Relaxed surfaces of BaCo2Ni7O18 (C2/m)

Miller indices refer to the conventional cell with roughly a = 14.5 Å, b = 8.4 Å, c = 6.4 Å, beta = 104.7°. A slab's termination, or an adsorbate's site, needn't be the most stable one. Unless it was free, the lattice is the bulk crystal's, which may come from another functional.

A (421) slab (5 Ba, 10 Co, 35 Ni and 90 O atoms), relaxed in r2SCAN+rVV10+U with the first 59 atoms held:
140
Lattice="11.4374 0 0 5.4396 14.0702 0 0 0 28.6722" pbc="T T F"
Ni 9.32 2.539 11.999
Co 3.519 7.222 12.025
Ni 9.14 11.905 12.018
O 8.773 0.769 12.245
O 2.925 5.441 12.283
O 8.566 10.149 12.26
Ba 5.265 4.209 12.405
O 7.605 2.978 12.526
O 7.404 12.34 12.55
O 13.195 7.65 12.565
Co 7.011 1.197 12.785
Ni 12.647 5.88 12.811
Ni 6.83 10.584 12.791
O 12.063 4.136 13.028
O 6.247 8.834 13.03
O 11.856 13.509 13.032
O 5.261 1.652 13.345
O 10.918 6.327 13.337
O 5.106 11.016 13.309
Ni 10.333 4.583 13.57
Ni 4.519 9.272 13.567
Ni 10.142 13.962 13.565
O 9.774 2.822 13.79
O 3.931 7.529 13.825
O 9.557 12.218 13.797
O 2.972 0.339 14.106
O 8.619 5.036 14.103
O 14.227 9.71 14.105
Co 8.024 3.277 14.35
Ni 13.645 7.961 14.343
Ni 7.828 12.665 14.324
O 7.43 1.497 14.608
O 13.071 6.205 14.585
O 7.28 10.894 14.57
Ba 9.77 0.265 14.73
O 6.262 3.706 14.89
O 11.909 8.396 14.875
O 6.112 13.104 14.851
Ni 5.715 1.936 15.136
Ni 11.335 6.639 15.116
Co 5.518 11.323 15.11
O 5.13 0.192 15.353
O 10.752 4.89 15.355
O 4.923 9.565 15.357
O 9.611 7.072 15.634
O 3.986 2.383 15.662
O 15.206 11.778 15.67
Ni 3.401 0.639 15.895
Ni 9.024 5.328 15.892
Ni 14.647 10.017 15.89
O 14.062 8.273 16.122
O 8.281 12.948 16.115
O 8.436 3.584 16.15
O 1.687 1.091 16.428
O 7.295 5.766 16.43
O 12.917 10.464 16.431
Ni 12.333 8.72 16.649
Ni 6.713 4.017 16.668
Co 6.532 13.403 16.675
O 4.416 6.083 7.94
O 3.074 2.839 8.179
Ni 3.675 4.506 8.217
O 1.989 4.883 8.656
O 13.373 14.064 8.703
Ni 1.464 3.087 8.955
O 12.099 10.807 9.031
Ni 12.655 12.517 9.005
O 0.872 1.432 9.088
O 11.183 3.536 9.469
O 5.356 8.181 9.461
O 10.985 12.918 9.459
Ni 4.728 6.576 9.653
Co 10.402 11.149 9.723
Ni 10.681 1.741 9.77
O 10.097 0.1 9.909
O 4.241 4.726 9.903
O 9.818 9.435 9.888
O 8.913 2.188 10.217
O 3.037 6.932 10.216
Ba 12.183 8.549 10.305
O 8.681 11.576 10.26
Ni 8.373 0.437 10.426
Co 2.468 5.171 10.465
Ni 8.164 9.787 10.546
O 1.891 3.41 10.688
O 7.559 8.147 10.666
O 13.189 12.755 10.697
O 6.597 0.869 10.99
O 12.176 5.63 11.026
O 6.421 10.254 11.007
Ni 11.614 3.865 11.243
Ni 5.849 8.514 11.195
Ni 11.446 13.22 11.256
O 5.263 6.754 11.439
O 11.067 2.117 11.496
O 10.855 11.445 11.461
O 9.899 4.294 11.782
O 4.094 8.969 11.78
O 9.729 13.658 11.782
O 6.133 2.254 16.913
O 11.782 6.947 16.874
O 5.945 11.643 16.94
O 4.96 4.435 17.188
O 10.628 9.161 17.206
Ba 8.286 10.485 17.199
O 16.197 13.849 17.209
Ni 4.415 2.692 17.449
Co 10.033 7.373 17.426
Ni 15.617 12.088 17.502
O 3.819 0.942 17.685
O 9.449 5.626 17.675
O 15.067 10.339 17.69
O 2.692 3.15 17.996
O 8.281 7.841 18.002
O 13.891 12.446 17.979
Ni 2.102 1.394 18.197
Ni 13.303 10.801 18.154
Ni 7.686 6.077 18.256
O 7.118 4.343 18.449
O 12.796 8.979 18.44
O 6.965 13.73 18.468
O 11.793 1.851 18.709
O 5.973 6.45 18.768
O 11.67 11.133 18.803
Ni 5.371 4.811 18.905
Ni 11.258 0.027 18.98
Co 11.05 9.482 18.951
Ba 12.836 6.061 19.063
O 4.86 3.024 19.212
O 16.065 12.498 19.23
O 10.551 7.67 19.269
O 3.726 5.164 19.569
O 9.334 9.754 19.572
Co 3.128 3.453 19.738
Ni 8.85 8.022 19.713
O 2.523 1.689 20.008
O 8.164 6.45 19.995
Ni 0.837 2.105 20.41
O 12.855 3.809 20.397
O 11.531 0.554 20.692

A (31-2) slab (4 Ba, 8 Co, 28 Ni and 72 O atoms), relaxed in r2SCAN+rVV10+U with the first 50 atoms held:
112
Lattice="9.4733 0 0 1.0721 14.3418 0 0 0 29.1739" pbc="T T F"
Co 3.883 1.638 12.291
Ni 4.235 6.405 12.298
Ni 4.59 11.186 12.294
O 2.122 0.972 12.496
O 2.519 5.736 12.506
O 2.867 10.518 12.498
Ba 8.544 7.642 12.754
O 4.748 4.767 13.011
O 5.096 9.549 13.002
O 5.493 14.313 13.012
Ni 3.025 4.099 13.214
Ni 3.38 8.879 13.21
Co 3.732 13.646 13.218
O 1.297 3.429 13.408
O 1.663 8.187 13.394
O 1.994 12.982 13.43
O 3.898 7.241 13.933
O 4.254 11.994 13.926
O 3.524 2.466 13.954
Ni 1.789 1.791 14.119
Ni 2.189 6.559 14.144
Ni 2.525 11.346 14.131
O 9.553 1.108 14.329
O 0.454 5.883 14.308
O 10.269 10.697 14.337
O 3.056 9.709 14.833
O 2.315 0.162 14.869
O 2.681 4.92 14.855
Ni 0.953 4.251 15.048
Co 1.319 9.045 15.045
Ni 1.67 13.812 15.052
O 8.703 3.583 15.252
O 9.03 8.378 15.25
O 9.427 13.142 15.26
Ba 4.907 0.707 15.508
O 1.459 2.614 15.756
O 1.856 7.377 15.766
O 2.183 12.173 15.764
Ni 9.217 1.944 15.964
Co 9.568 6.711 15.972
Ni 9.933 11.505 15.968
O 7.499 1.252 16.147
O 7.83 6.047 16.183
O 8.205 10.835 16.161
O 0.261 0.306 16.687
O 0.617 5.058 16.68
O 0.959 9.873 16.708
Ni 8.361 4.41 16.885
Ni 8.697 9.197 16.873
Ni 9.098 13.965 16.898
O 7.63 2.974 7.986
Ni 7.809 1.377 8.599
O 6.18 0.603 8.815
O 6.678 5.41 8.846
O 9.47 14.078 9.138
Ni 7.075 3.84 9.492
Ni 7.857 13.319 9.553
O 5.396 3.092 9.76
O 5.916 7.881 9.777
O 6.171 12.606 9.79
O 8.382 11.745 10.234
O 7.683 2.13 10.252
Co 6.171 6.251 10.341
Ni 5.917 1.468 10.464
Ni 6.774 11.053 10.613
O 4.223 0.786 10.658
O 4.537 5.565 10.688
O 5.032 10.354 10.674
O 6.801 4.633 11.125
O 7.532 14.191 11.209
Ni 5.528 8.719 11.347
O 7.227 9.44 11.329
Ni 5.085 3.937 11.386
Ni 5.798 13.495 11.391
Ba 9.178 0.118 11.587
O 3.362 3.293 11.593
O 3.743 8.047 11.581
O 4.085 12.824 11.568
O 5.631 2.301 12.089
O 5.972 7.066 12.094
O 6.307 11.879 12.162
Ba 4.344 7.989 16.525
O 6.629 3.765 17.127
O 6.961 8.521 17.092
O 7.372 13.275 17.09
O 8.884 2.774 17.568
O 9.219 7.568 17.598
O 9.603 12.318 17.603
Ni 7.523 6.875 17.805
Ni 7.892 11.648 17.815
O 5.466 1.328 17.929
Co 7.112 2.111 17.895
O 5.774 6.223 18.05
O 6.164 10.964 18.056
O 7.675 0.43 18.519
O 8.07 5.269 18.505
O 8.408 10.011 18.512
Co 6.999 14.084 18.683
Ni 6.401 4.567 18.797
Ni 6.711 9.342 18.773
O 4.97 8.684 19.014
O 5.382 13.39 19.047
O 6.893 3.006 19.413
O 7.576 12.456 19.442
O 7.243 7.703 19.452
Ni 5.858 11.799 19.654
Ni 5.58 7.001 19.76
O 4.293 11.121 20.205
O 5.938 5.382 20.335
O 6.45 10.134 20.41
Co 4.792 9.472 20.64
O 5.073 7.822 21.255

A (510) slab (5 Ba, 10 Co, 35 Ni and 90 O atoms), relaxed in r2SCAN+rVV10+U with the first 90 atoms held:
140
Lattice="6.4233 0 0 1.5985 21.9069 0 0 0 32.7454" pbc="T T F"
O 6.633 10.73 12.336
O 7.175 18.041 12.312
O 6.128 3.43 12.357
O 4.596 9.299 12.441
O 5.12 16.595 12.418
O 4.055 2.012 12.469
Ni 5.36 5.058 12.828
Ni 5.888 12.354 12.83
Ni 6.423 19.659 12.829
O 6.128 0.817 13.241
O 6.652 8.113 13.218
O 7.194 15.4 13.19
O 4.615 6.682 13.322
O 5.12 13.982 13.301
O 5.671 21.278 13.347
Ni 5.336 2.438 13.73
Ni 5.888 9.739 13.715
Co 6.423 17.051 13.711
O 6.652 5.481 14.108
O 7.175 12.768 14.095
O 7.71 20.091 14.105
O 4.596 4.067 14.21
O 5.136 11.364 14.213
Ba 3.212 15.727 14.159
O 5.671 18.687 14.223
Ni 5.912 7.11 14.588
Co 6.423 14.404 14.606
Ni 6.958 21.716 14.603
O 0.21 2.866 14.995
O 0.752 10.177 14.971
O 1.304 17.473 15.016
O 4.596 1.435 15.1
O 5.12 8.731 15.077
O 5.653 16.055 15.128
Ni 5.888 4.491 15.489
Ni 6.423 11.796 15.488
Ni 6.958 19.101 15.487
O 0.77 7.536 15.849
O 0.228 0.249 15.877
O 1.304 14.86 15.9
O 5.12 6.118 15.96
O 5.671 13.414 16.006
O 6.214 20.725 15.981
Ni 5.888 1.875 16.374
Co 6.423 9.187 16.37
Ni 6.935 16.481 16.388
O 0.752 4.904 16.754
Ba 3.212 7.864 16.818
O 1.287 12.227 16.764
O 1.827 19.524 16.767
O 5.136 3.501 16.871
O 5.671 10.824 16.882
O 6.195 18.11 16.869
Ni 7.51 21.153 17.247
Co 6.423 6.541 17.265
Ni 6.958 13.853 17.262
O 0.752 2.314 17.63
O 5.12 0.867 17.736
O 1.304 9.609 17.675
O 1.808 16.909 17.654
O 5.653 8.191 17.787
O 6.195 15.478 17.759
Ni 6.423 3.932 18.147
Ni 6.958 11.237 18.146
Ni 7.487 18.534 18.148
O 1.827 14.292 18.536
O 2.369 21.579 18.508
O 1.304 6.997 18.559
O 6.214 12.861 18.64
O 6.718 20.161 18.619
O 5.671 5.55 18.665
Co 6.423 1.323 19.029
Ni 6.935 8.618 19.047
Ni 7.487 15.918 19.032
O 1.287 4.363 19.423
O 1.827 11.661 19.425
O 2.351 18.947 19.413
Ba 3.212 0 19.477
O 5.671 2.96 19.54
O 6.195 10.246 19.528
O 6.735 17.544 19.53
Ni 0.535 5.989 19.921
Ni 1.087 13.289 19.906
Co 1.598 20.584 19.924
O 1.304 1.746 20.334
O 1.808 9.046 20.313
O 2.351 16.357 20.288
O 5.653 0.328 20.445
O 6.195 7.615 20.417
O 6.718 14.91 20.394
O 4.856 1.958 7.934
Ni 4.314 3.545 8.549
O 3.77 5.194 8.798
O 6.555 21.218 8.817
Ni 4.349 0.895 9.293
O 5.609 4.021 9.684
O 6.543 18.603 9.7
O 3.484 2.544 9.789
Ni 4.794 5.669 10.231
Ni 5.956 20.196 10.185
O 5.583 1.362 10.545
O 4.18 7.264 10.627
O 6.544 15.985 10.569
O 5.096 21.833 10.652
Co 4.826 3.009 11.065
Ni 5.954 17.586 11.062
O 7.182 20.643 11.442
O 6.095 6.079 11.466
O 6.498 13.35 11.453
Ba 1.638 1.63 11.601
O 4.071 4.644 11.554
O 5.149 19.221 11.551
Co 4.819 0.358 11.948
Ni 5.963 14.96 11.933
Ni 5.265 7.722 12.001
Ni 1.182 10.63 20.747
Ni 0.483 3.389 20.796
Ni 1.61 17.979 20.796
O 2.36 13.72 21.164
O 2.918 21.056 21.21
O 6.373 4.991 21.292
O 6.758 12.266 21.293
O 7.272 19.592 21.316
Ni 0.458 0.777 21.699
Co 1.605 15.369 21.674
Ba 4.794 13.869 22.034
O 2.346 11.101 22.056
O 2.903 18.432 22.052
O 6.306 2.379 22.175
O 7.295 17.002 22.201
Co 1.711 12.687 22.52
Ni 2.084 20.06 22.558
O 2.984 15.809 22.914
O 7.279 14.32 23.109
O 7.906 21.651 23.062
Ni 2.134 17.464 23.421
O 2.909 13.253 23.825
O 1.53 19.034 23.928
Ni 2.172 14.853 24.213
O 1.644 16.416 24.82

A (13-1) slab (5 Ba, 10 Co, 35 Ni and 90 O atoms), relaxed in r2SCAN+rVV10+U with the first 84 atoms held:
140
Lattice="11.4374 0 0 -5.0903 12.9257 0 0 0 32.2216" pbc="T T F"
O 3.697 4.263 12.515
O -1.84 8.563 12.52
O 4.091 12.87 12.528
Ni 1.803 1.543 12.737
Ni 7.737 5.826 12.726
Ni 2.23 10.134 12.732
O 5.831 3.074 12.932
O 6.26 11.666 12.941
O 0.334 7.376 12.962
O 6.014 5.549 13.342
O 0.087 1.26 13.363
O 0.516 9.852 13.372
Ni 4.117 2.792 13.572
Ni -1.39 7.1 13.577
Ni 4.544 11.383 13.566
O 2.256 0.056 13.775
O 8.187 4.363 13.783
O 2.65 8.663 13.788
O 2.387 2.501 14.21
O 8.311 6.811 14.2
O 2.815 11.105 14.198
Ba 9.185 1.908 14.417
Co 6.425 4.064 14.405
Ni 0.921 8.371 14.417
Co -4.583 12.677 14.429
O 4.545 1.315 14.624
O -0.973 5.636 14.636
O 4.968 9.93 14.634
O -0.808 8.079 15.046
O 4.676 3.76 15.059
O 5.092 12.378 15.051
Ni 2.815 1.023 15.263
Ni 8.735 5.358 15.268
Ni 3.232 9.642 15.257
O 6.845 2.556 15.472
O 1.326 6.889 15.463
O -4.172 11.192 15.492
O 1.101 0.742 15.902
O 7.02 5.075 15.893
O 1.508 9.365 15.873
Ni 5.13 2.273 16.097
Ni -0.388 6.608 16.102
Ni 5.542 10.915 16.108
O 9.188 3.871 16.306
O 3.682 8.178 16.314
O -1.855 12.478 16.319
O 3.4 1.995 16.729
O -2.118 6.316 16.741
O 3.806 10.627 16.731
Ba 4.68 5.723 16.948
Co 1.92 7.88 16.936
Ni -3.584 12.186 16.948
Co 7.439 3.567 16.96
O 5.553 0.82 17.165
O 0.04 5.13 17.155
O 5.959 9.452 17.167
O 5.677 3.268 17.582
O 0.171 7.575 17.59
O 6.125 11.894 17.577
Ni 3.817 0.531 17.788
Ni -1.69 4.839 17.793
Ni 4.23 9.174 17.799
O 7.851 2.082 18.023
O 2.34 6.371 18.002
O -3.179 10.705 17.993
O 2.094 0.255 18.403
O 8.034 4.557 18.433
O 2.514 8.891 18.424
Ni 6.127 1.805 18.639
Ni 0.624 6.088 18.628
Ni 6.544 10.423 18.633
O -1.27 3.368 18.85
O 4.683 7.687 18.837
O -0.823 11.994 18.845
O 4.391 1.517 19.262
O -1.105 5.81 19.26
O 4.814 10.132 19.272
Ni 8.438 3.076 19.479
Co 2.934 7.382 19.491
Ba 0.175 9.539 19.479
Co -2.585 11.695 19.467
O 6.544 0.341 19.697
O 1.048 4.635 19.695
O 6.972 8.946 19.685
O 9.128 0.056 7.958
Ni 2.533 12.439 8.682
O 0.11 1.195 8.779
O 0.864 11.966 9.043
Ni 9.95 0.797 9.405
O 2.445 2.445 9.602
O 2.917 10.944 9.587
O 8.172 0.507 10.064
Ni 0.841 1.998 10.218
Ni 1.162 10.67 10.265
O 4.745 3.715 10.434
O 5.221 12.233 10.383
O -0.492 10.308 10.815
O 10.517 1.768 10.853
Ni 3.157 3.25 11.049
Ni 3.519 11.916 11.059
O 1.246 0.55 11.254
O 7.05 4.994 11.281
O 1.624 9.183 11.264
O 1.4 3 11.685
O 1.792 11.615 11.691
Co 10.937 0.253 11.88
Ni 5.46 4.523 11.893
Co -0.117 8.904 11.951
O 3.531 1.818 12.103
O 3.962 10.43 12.083
Ba -2.665 10.881 12.141
O -2.061 6.144 12.152
O 1.209 7.159 20.026
O 6.708 2.786 20.111
O -4.337 11.418 20.095
Ni -0.6 4.279 20.241
Ni 4.807 0.063 20.323
Ni 5.201 8.707 20.325
O 8.859 1.599 20.552
O -2.177 10.205 20.595
O 9.076 4.062 20.924
O 3.608 8.26 20.931
O -2.007 12.72 20.957
Ni 7.131 1.319 21.153
Ni 7.479 9.994 21.162
O -0.267 2.898 21.39
O 0.128 11.501 21.385
O 5.855 9.592 21.748
O 5.398 1.041 21.789
Ba 0.511 0.461 21.898
Co 9.473 2.58 21.955
Co -1.673 11.305 22.049
O 2.453 12.741 22.194
O 7.709 2.298 22.631
O -3.384 11.003 22.57
Ni 0.658 12.515 22.847
O 9.791 1.187 23.173
O -0.945 12.162 23.47
Ni 8.082 0.822 23.572
O 6.54 0.365 24.275

A (401) slab (4 Ba, 8 Co, 28 Ni and 72 O atoms), relaxed in r2SCAN+rVV10+U with the first 57 atoms held:
112
Lattice="8.3011 0 0 -4.1505 16.0592 0 0 0 30.4107" pbc="T T F"
Ba 0 11.896 12.399
O 0 9.254 12.545
O 2.783 9.243 12.566
O 5.518 9.243 12.566
Ni 1.381 0.229 12.866
Ni 4.151 0.215 12.889
Ni 6.921 0.229 12.866
O -1.379 7.236 13.138
O 1.379 7.236 13.138
O 4.151 7.262 13.153
O 1.389 1.98 13.513
O 4.151 1.965 13.524
O 6.912 1.98 13.513
Co -1.397 9.008 13.802
Co 1.397 9.008 13.802
Ni 4.151 9.008 13.802
O -1.389 16.035 14.091
O 1.389 16.035 14.091
O 4.151 16.05 14.08
O -1.379 10.779 14.466
O 1.379 10.779 14.466
O 4.151 10.754 14.451
Ni 0 1.741 14.715
Ni 2.77 1.727 14.739
Ni 5.531 1.727 14.739
O 2.783 8.772 15.038
O 5.518 8.772 15.038
O 0 8.762 15.059
Ba 0 6.119 15.205
O 0 3.476 15.352
O 2.783 3.466 15.373
O 5.518 3.466 15.373
Ni 0 10.496 15.696
Ni 2.77 10.511 15.672
Ni 5.531 10.511 15.672
O 1.379 1.458 15.945
O 6.922 1.458 15.945
O 4.151 1.484 15.96
O 0 12.246 16.331
O -2.762 12.262 16.32
O 2.762 12.262 16.32
Co 1.397 3.23 16.609
Ni 4.151 3.23 16.609
Co 6.904 3.23 16.609
O -1.389 10.257 16.898
O 1.389 10.257 16.898
O 4.151 10.273 16.886
O 1.379 5.002 17.273
O 4.151 4.976 17.258
O 6.922 5.002 17.273
Ni -1.381 12.008 17.545
Ni 1.381 12.008 17.545
Ni 4.151 12.023 17.522
O 2.783 2.994 17.845
O 5.518 2.994 17.845
O 0 2.984 17.865
Ba 0 0.341 18.012
O -1.392 13.374 8.014
O 1.392 13.374 8.014
O 4.151 13.378 8.028
Ni 0 13.298 9.13
Ni -2.771 13.288 9.152
Ni 2.771 13.288 9.152
O -2.784 14.979 9.782
O 0 14.986 9.778
O 2.784 14.979 9.782
O -1.376 12.96 10.378
O 1.376 12.96 10.378
O 4.151 13.005 10.388
O -1.392 7.686 10.77
O 1.392 7.686 10.77
O 4.151 7.669 10.785
Co -1.389 14.78 11.002
Co 1.389 14.78 11.002
Ni 4.151 14.759 11.022
O 0 0.46 11.643
O 2.769 0.474 11.675
O 5.532 0.474 11.675
Ni 0 7.572 11.883
Ni 2.772 7.562 11.908
Ni 5.529 7.562 11.908
O -2.78 14.549 12.25
O 0 14.537 12.264
O 2.78 14.549 12.25
O -1.366 13.747 18.188
O 1.366 13.747 18.188
O 4.151 13.754 18.168
Ni 0 4.671 18.521
Ni 2.772 4.68 18.494
Ni 5.529 4.68 18.494
O -2.77 11.72 18.764
O 0 11.747 18.762
O 2.77 11.72 18.764
Co -2.75 13.524 19.42
Ni 0 13.507 19.422
Co 2.75 13.524 19.42
O 1.392 4.603 19.647
O 4.151 4.621 19.63
O 6.909 4.603 19.647
O 0 15.232 20.084
O -2.77 15.288 20.083
O 2.77 15.288 20.083
O -1.374 13.247 20.65
O 1.374 13.247 20.65
Ba 4.151 10.801 20.673
O 4.151 13.244 20.678
Ni -1.38 14.951 21.327
Ni 1.38 14.951 21.327
Ni 4.151 14.971 21.35
O -2.757 14.882 22.471
O 0 14.863 22.456
O 2.757 14.882 22.471
